Relaxed structures from a DFT study of the aqueous oxidation of the Ge-H bond of GeH(GeH3)2-H (a cluster model of germanium) by H2O2; 3 further explicit waters, one-step oxidation

They can include metastable forms and fragments. Learned potentials proposed many of the starting structures.

The reactants' complex (3 Ge, 16 H and 5 O atoms, singlet), relaxed in B3LYP-D4 in a continuum of water:
24
pbc="F F F"
Ge -1.637 2.505 0.149
Ge -1.044 0.636 1.594
Ge -2.424 -1.308 1.092
H 0.45 0.283 1.435
O 3.361 0.113 0.285
O 3.503 -1.076 -0.52
O 1.065 -2.224 -0.011
O 0.003 -0.442 -1.871
O 1.755 1.569 -1.296
H -1.688 2.06 -1.327
H -3.035 3.038 0.532
H -0.631 3.668 0.272
H -1.261 1.045 3.07
H -3.871 -1.074 1.577
H -2.468 -1.566 -0.428
H -1.887 -2.581 1.781
H 2.667 -1.569 -0.323
H 0.939 -3.184 -0.084
H 0.29 -1.127 -1.226
H 0.742 -1.989 0.875
H -0.896 -0.204 -1.594
H 2.174 1.836 -2.128
H 2.808 0.705 -0.301
H 1.085 0.884 -1.552

The products' complex (3 Ge, 16 H and 5 O atoms, singlet), relaxed in B3LYP-D4 in a continuum of water:
24
pbc="F F F"
Ge -0.708 -0.575 2.319
Ge -0.22 1.509 1.143
Ge 2.162 1.947 0.842
H 0.217 1.102 -1.753
O 0.903 0.796 -2.407
O -0.934 1.444 -0.555
O 1.417 -1.519 -1.043
O -1.053 -2.684 -1.141
O -2.756 -0.588 -0.768
H -0.256 -0.433 3.787
H 0.06 -1.748 1.682
H -2.217 -0.894 2.297
H -0.923 2.71 1.825
H 2.92 0.64 0.542
H 2.741 2.566 2.131
H 2.39 2.93 -0.325
H 1.618 1.447 -2.343
H -1.137 -3.091 -2.016
H -1.622 0.733 -0.629
H 1.309 -0.674 -1.549
H 1.539 -1.236 -0.124
H -0.143 -2.29 -1.124
H -3.136 -0.716 0.114
H -2.17 -1.376 -0.905
